Relaxed point defects in Ca3Si2As4 (P21/c)

Each is one defect in a periodic cell, named by the atoms that it adds and removes. Nearby atoms may have rearranged, and its site needn't be the most stable one. Unless it was free, the lattice is the bulk crystal's, which may come from another functional.

Si in place of one As atom (As95Ca72Si49, charge -1), relaxed in r2SCAN:
216
Lattice="9.3392 0 13.2647 0 17.6821 0 -17.1784 0 6.703" pbc="T T T"
As -0.574 5.354 1.522
As -0.646 1.202 1.61
As -4.24 7.752 1.689
As -0.657 10.043 1.717
As -0.735 14.196 1.807
As -4.642 12.15 1.855
Si -2.445 4.597 2.802
Si -6.41 11.135 3.145
Si 0.871 11.132 3.126
Ca 0.777 3.251 3.237
Ca 0.509 7.773 3.243
Ca -6.511 3.254 3.262
Ca -6.773 7.777 3.27
Ca -6.838 16.632 3.325
Ca 0.444 16.626 3.305
Ca -3.05 1.052 3.352
Ca -3.116 9.913 3.409
Ca -3.38 14.433 3.416
Si -3.482 6.552 3.534
Si -7.446 13.09 3.878
Si -0.167 13.089 3.857
As -1.88 3.49 4.85
As -5.251 5.536 4.825
As 2.034 5.535 4.799
As -9.163 3.489 4.873
As -1.955 7.641 4.935
As -12.827 1.089 5.041
As -5.546 1.095 5.017
As 1.734 1.09 4.995
As -9.236 7.647 4.962
As -5.65 9.932 4.988
As 1.605 9.916 4.968
As -1.97 16.491 5.044
As -2.044 12.333 5.135
As -9.239 16.487 5.065
As -9.315 12.334 5.155
As -13.235 14.375 5.207
As -5.942 14.383 5.176
As 1.322 14.382 5.166
Si -3.75 4.248 6.131
Si 3.533 4.247 6.107
Si -11.035 4.248 6.156
Si -0.443 15.396 6.448
Si -15.003 15.392 6.5
Si -7.713 15.395 6.471
Ca -15.359 1.066 6.626
Ca -8.08 1.069 6.599
Ca -0.796 1.069 6.573
Ca -15.098 5.597 6.616
Ca -7.821 5.592 6.592
Ca -0.53 5.594 6.564
Ca -0.866 9.901 6.632
Ca -11.643 7.805 6.713
Ca -4.355 7.796 6.681
Ca 2.931 7.803 6.655
Ca -15.43 9.901 6.679
Ca -8.145 9.904 6.661
Ca -4.694 12.098 6.749
Ca 2.656 12.098 6.681
Ca -4.426 16.615 6.738
Ca 2.867 16.602 6.714
Si 2.497 2.29 6.838
Ca -11.967 12.099 6.784
Ca -11.701 16.6 6.769
Si -12.068 2.289 6.886
Si -4.786 2.293 6.863
Si -16.041 13.436 7.229
Si -8.75 13.444 7.208
Si -1.475 13.44 7.183
As 0.727 3.308 8.128
As 4.021 1.204 8.246
As -13.837 3.306 8.173
As -6.554 3.309 8.152
As -10.47 5.357 8.202
As -3.185 5.356 8.177
As 4.095 5.356 8.155
As -10.541 1.201 8.288
As -3.259 1.203 8.266
As -6.848 7.75 8.343
As 0.432 7.753 8.324
As -14.241 16.59 8.343
As -6.956 16.6 8.315
As 0.321 16.599 8.293
As -14.137 7.756 8.372
As -10.543 10.042 8.393
As -3.27 10.043 8.375
As 4.014 10.035 8.372
As -7.249 12.148 8.504
As 0.028 12.149 8.483
As -14.546 12.154 8.534
As -10.611 14.193 8.479
As -3.347 14.2 8.464
As 3.943 14.198 8.453
Si 2.226 4.597 9.435
Si -12.342 4.597 9.483
Si -5.055 4.598 9.46
Si -1.74 11.138 9.774
Si 5.55 11.137 9.757
Si -9.04 11.169 9.811
Ca -9.127 3.253 9.919
Ca -1.84 3.254 9.894
Ca 5.445 3.251 9.869
Ca -9.387 7.79 9.928
Ca -2.103 7.778 9.9
Ca 5.181 7.777 9.881
Ca 5.113 16.621 9.933
Ca -12.945 1.04 10.037
Ca 1.619 1.05 9.984
Ca -5.664 1.051 10.01
Ca 1.555 9.917 10.039
Ca 1.307 14.429 10.034
Ca -9.458 16.615 9.99
Ca -2.17 16.629 9.958
Ca -13.003 9.936 10.12
Ca -5.736 9.919 10.06
Ca -13.251 14.418 10.114
Ca -6.011 14.431 10.081
Si -13.373 6.555 10.214
Si -6.091 6.555 10.19
Si 1.19 6.553 10.168
Si -2.781 13.09 10.509
Si 4.504 13.092 10.483
Si -10.142 13.076 10.586
As 6.706 5.536 11.432
As -11.776 3.484 11.529
As -4.491 3.489 11.506
As 2.789 3.488 11.483
As -7.859 5.538 11.479
As -0.581 5.537 11.457
As 6.406 1.093 11.628
As -11.846 7.63 11.62
As -4.564 7.646 11.592
As 2.714 7.641 11.575
As -8.254 9.935 11.636
As -0.982 9.934 11.62
As 6.299 9.928 11.607
As -8.156 1.097 11.672
As -0.877 1.093 11.651
As -11.85 16.502 11.736
As -4.573 16.486 11.701
As 2.704 16.488 11.684
Si -11.974 12.296 11.804
As -4.649 12.331 11.791
As 2.631 12.33 11.772
As -8.565 14.386 11.83
As -1.278 14.379 11.815
As 6.002 14.378 11.804
Si 8.203 4.246 12.738
Si -6.362 4.249 12.788
Si 0.919 4.249 12.763
Si -10.342 15.363 13.147
Si -3.048 15.394 13.104
Si 4.233 15.396 13.083
Ca -3.412 1.068 13.231
Ca 3.873 1.069 13.204
Ca -10.429 5.591 13.246
Ca -3.151 5.594 13.223
Ca 4.137 5.593 13.197
Ca -10.688 1.064 13.26
Ca -6.977 7.805 13.333
Ca 0.311 7.797 13.313
Ca 7.597 7.798 13.286
Ca -10.765 9.934 13.302
Ca -3.477 9.899 13.286
Ca 3.805 9.897 13.26
Ca 7.528 16.613 13.345
Ca -7.328 12.103 13.402
Ca -0.016 12.096 13.374
Ca 7.266 12.094 13.352
Ca -7.053 16.604 13.388
Ca 0.245 16.613 13.368
Si -7.396 2.291 13.517
Si -0.117 2.293 13.495
Si 7.167 2.291 13.471
Si -11.409 13.38 13.79
Si -4.087 13.44 13.837
Si 3.196 13.44 13.814
As -9.164 3.309 14.808
As -1.886 3.31 14.784
As 5.395 3.308 14.759
As -5.798 5.359 14.834
As 1.483 5.358 14.81
As -5.871 1.2 14.921
As 1.409 1.203 14.898
As 4.994 16.598 14.927
As -9.467 7.752 15.002
As -2.182 7.754 14.98
As -5.879 10.046 15.026
As 1.401 10.044 15.007
As -9.571 16.6 14.978
As -2.287 16.594 14.95
As -2.585 12.152 15.144
As -5.955 14.198 15.117
As 1.325 14.197 15.095
As -9.867 12.163 15.191
Si -7.668 4.598 16.116
Si -0.388 4.6 16.092
Si -4.357 11.136 16.432
Ca -0.996 1.051 16.643
Ca -4.456 3.252 16.552
Ca -4.72 7.78 16.558
Ca -4.786 16.63 16.615
Ca -8.28 1.043 16.661
Ca -8.354 9.925 16.713
Ca -1.062 9.918 16.699
Ca -8.616 14.435 16.728
Ca -1.326 14.432 16.71
Si -8.704 6.556 16.843
Si -1.423 6.555 16.825
Si -5.396 13.09 17.164
As -3.193 5.538 18.112
As -7.103 3.487 18.163
As -7.178 7.645 18.248
As -3.595 9.938 18.276
As -7.267 12.333 18.444
As -7.186 16.486 18.359

One Ca vacancy (As96Ca71Si48, charge -2), relaxed in r2SCAN:
215
Lattice="9.3392 0 13.2647 0 17.6821 0 -17.1784 0 6.703" pbc="T T T"
As -0.577 5.351 1.52
As -0.649 1.197 1.606
As -4.248 7.745 1.689
As -0.685 10.023 1.723
As -0.737 14.179 1.807
As -4.647 12.145 1.854
Si -2.446 4.592 2.801
Si -6.417 11.135 3.146
Si 0.87 11.138 3.102
Ca 0.788 3.239 3.224
Ca 0.508 7.776 3.245
Ca -6.511 3.25 3.261
Ca -6.777 7.776 3.271
Ca -6.847 16.621 3.334
Ca 0.507 16.573 3.292
Ca -3.038 1.032 3.351
Ca -3.125 9.912 3.413
Ca -3.367 14.431 3.414
Si -3.483 6.549 3.533
Si -7.458 13.084 3.89
Si -0.161 13.089 3.872
As -1.879 3.485 4.848
As -5.253 5.535 4.825
As 2.037 5.533 4.797
As -9.163 3.488 4.872
As -1.959 7.638 4.94
As -12.818 1.092 5.03
As -5.549 1.093 5.014
As 1.735 1.091 4.99
As -9.238 7.646 4.964
As -5.664 9.929 4.992
As 1.611 9.924 4.963
As -1.968 16.485 5.039
As -2.057 12.321 5.136
As -9.249 16.479 5.077
As -9.326 12.333 5.169
As -13.244 14.375 5.206
As -5.944 14.378 5.175
As 1.314 14.396 5.162
Si -3.749 4.244 6.128
Si 3.534 4.239 6.104
Si -11.039 4.241 6.156
Si -0.443 15.363 6.438
Si -14.996 15.417 6.538
Si -7.714 15.385 6.478
Ca -15.354 1.044 6.625
Ca -0.785 1.046 6.561
Ca -8.087 1.055 6.6
Ca -15.1 5.591 6.617
Ca -7.827 5.59 6.595
Ca -0.527 5.588 6.559
Ca 2.928 7.81 6.642
Ca -0.864 9.908 6.626
Ca 2.633 12.135 6.638
Ca 2.891 16.555 6.63
Ca -11.648 7.808 6.714
Ca -4.359 7.796 6.68
Ca -15.438 9.928 6.71
Ca -8.162 9.913 6.668
Ca -4.699 12.094 6.747
Ca -4.423 16.61 6.729
Si 2.503 2.277 6.831
Ca -12.024 12.127 6.841
Ca -11.742 16.574 6.801
Si -12.069 2.28 6.886
Si -4.787 2.288 6.859
Si -1.5 13.435 7.184
Si -8.772 13.454 7.231
Si -16.005 13.434 7.262
As -6.555 3.306 8.15
As 0.73 3.301 8.123
As 4.024 1.188 8.235
As -13.833 3.305 8.172
As -10.471 5.357 8.2
As -3.186 5.355 8.176
As 4.093 5.357 8.152
As -10.54 1.194 8.284
As -3.254 1.2 8.259
As -6.853 7.749 8.343
As 0.431 7.749 8.32
As 4.011 10.051 8.344
As -14.232 16.606 8.34
As -6.951 16.6 8.318
As 0.333 16.584 8.279
As -14.138 7.753 8.372
As -10.556 10.041 8.403
As -3.272 10.038 8.376
As 3.952 14.186 8.438
As -7.258 12.143 8.512
As 0.021 12.149 8.48
As -10.65 14.189 8.47
As -3.369 14.189 8.475
As -14.541 12.162 8.587
Si 2.226 4.592 9.43
Si -12.342 4.592 9.484
Si -5.057 4.595 9.458
Si -1.741 11.136 9.773
Si 5.543 11.13 9.752
Si -9.047 11.163 9.817
Ca -9.136 3.243 9.92
Ca -1.836 3.247 9.887
Ca 5.445 3.24 9.856
Ca -9.393 7.788 9.927
Ca -2.104 7.777 9.899
Ca 5.178 7.78 9.867
Ca -2.161 16.619 9.944
Ca 5.117 16.619 9.916
Ca -12.95 0.97 10.029
Ca -5.66 1.041 10.003
Ca 1.624 1.025 9.959
Ca 1.554 9.921 10.024
Ca 1.305 14.429 10.022
Ca -9.48 16.588 9.986
Ca -5.745 9.922 10.059
Ca -13.03 9.966 10.095
Ca -6.025 14.425 10.082
Si 1.19 6.549 10.164
Si -13.37 6.556 10.21
Si -6.094 6.551 10.189
Si -10.139 13.108 10.524
Si -2.788 13.084 10.511
Si 4.504 13.084 10.48
As 6.701 5.532 11.426
As -11.778 3.48 11.526
As -4.489 3.489 11.504
As 2.787 3.481 11.478
As -7.861 5.535 11.478
As -0.582 5.535 11.456
As -0.871 1.087 11.647
As 6.4 1.088 11.629
As -11.85 7.648 11.614
As -4.567 7.645 11.591
As 2.715 7.642 11.566
As -8.26 9.932 11.642
As -0.98 9.931 11.619
As 6.295 9.925 11.6
As -8.14 1.092 11.668
As -11.823 16.486 11.712
As -4.57 16.478 11.696
As 2.707 16.48 11.676
As -11.943 12.322 11.83
As -4.652 12.326 11.797
As 2.629 12.328 11.766
As -8.575 14.357 11.832
As -1.278 14.371 11.811
As 5.999 14.37 11.799
Si 8.198 4.242 12.736
Si -6.362 4.247 12.789
Si 0.92 4.244 12.76
Si -10.344 15.416 13.116
Si -3.047 15.388 13.103
Si 4.232 15.388 13.08
Ca -10.685 1.037 13.242
Ca -3.411 1.059 13.226
Ca 3.874 1.063 13.2
Ca -10.438 5.592 13.242
Ca -3.153 5.593 13.226
Ca 4.138 5.588 13.19
Ca -6.978 7.804 13.335
Ca 0.313 7.795 13.311
Ca 7.595 7.796 13.288
Ca -10.757 9.928 13.299
Ca -3.478 9.897 13.288
Ca 3.804 9.896 13.261
Ca -7.319 12.096 13.401
Ca -0.018 12.094 13.375
Ca 7.279 12.089 13.352
Ca -7.052 16.597 13.383
Ca 0.245 16.606 13.368
Ca 7.541 16.604 13.35
Si -7.395 2.287 13.513
Si -0.117 2.289 13.492
Si 7.166 2.285 13.472
Si -11.35 13.428 13.833
Si -4.086 13.435 13.841
Si 3.191 13.436 13.814
As -9.165 3.307 14.802
As -1.885 3.306 14.781
As 5.391 3.306 14.76
As -5.798 5.362 14.834
As 1.483 5.356 14.808
As -5.87 1.195 14.916
As 1.409 1.198 14.896
As -2.289 16.587 14.949
As 4.986 16.591 14.923
As -9.466 7.75 15.002
As -2.181 7.754 14.979
As -5.878 10.044 15.028
As 1.396 10.039 15.006
As -9.553 16.585 14.99
As -2.585 12.147 15.145
As -5.957 14.191 15.115
As 1.319 14.189 15.1
As -9.859 12.151 15.192
Si -7.671 4.595 16.113
Si -0.389 4.597 16.091
Si -4.358 11.136 16.44
Ca -0.994 1.04 16.647
Ca -4.459 3.249 16.553
Ca -4.718 7.786 16.568
Ca -4.791 16.622 16.627
Ca -8.28 1.029 16.665
Ca -8.343 9.922 16.724
Ca -1.068 9.925 16.712
Ca -8.604 14.429 16.74
Ca -1.344 14.427 16.736
Si -8.703 6.554 16.846
Si -1.423 6.554 16.825
Si -5.4 13.09 17.174
As -3.193 5.54 18.111
As -7.107 3.486 18.16
As -7.178 7.644 18.252
As -3.599 9.945 18.289
As -7.193 16.473 18.351
As -7.264 12.335 18.457
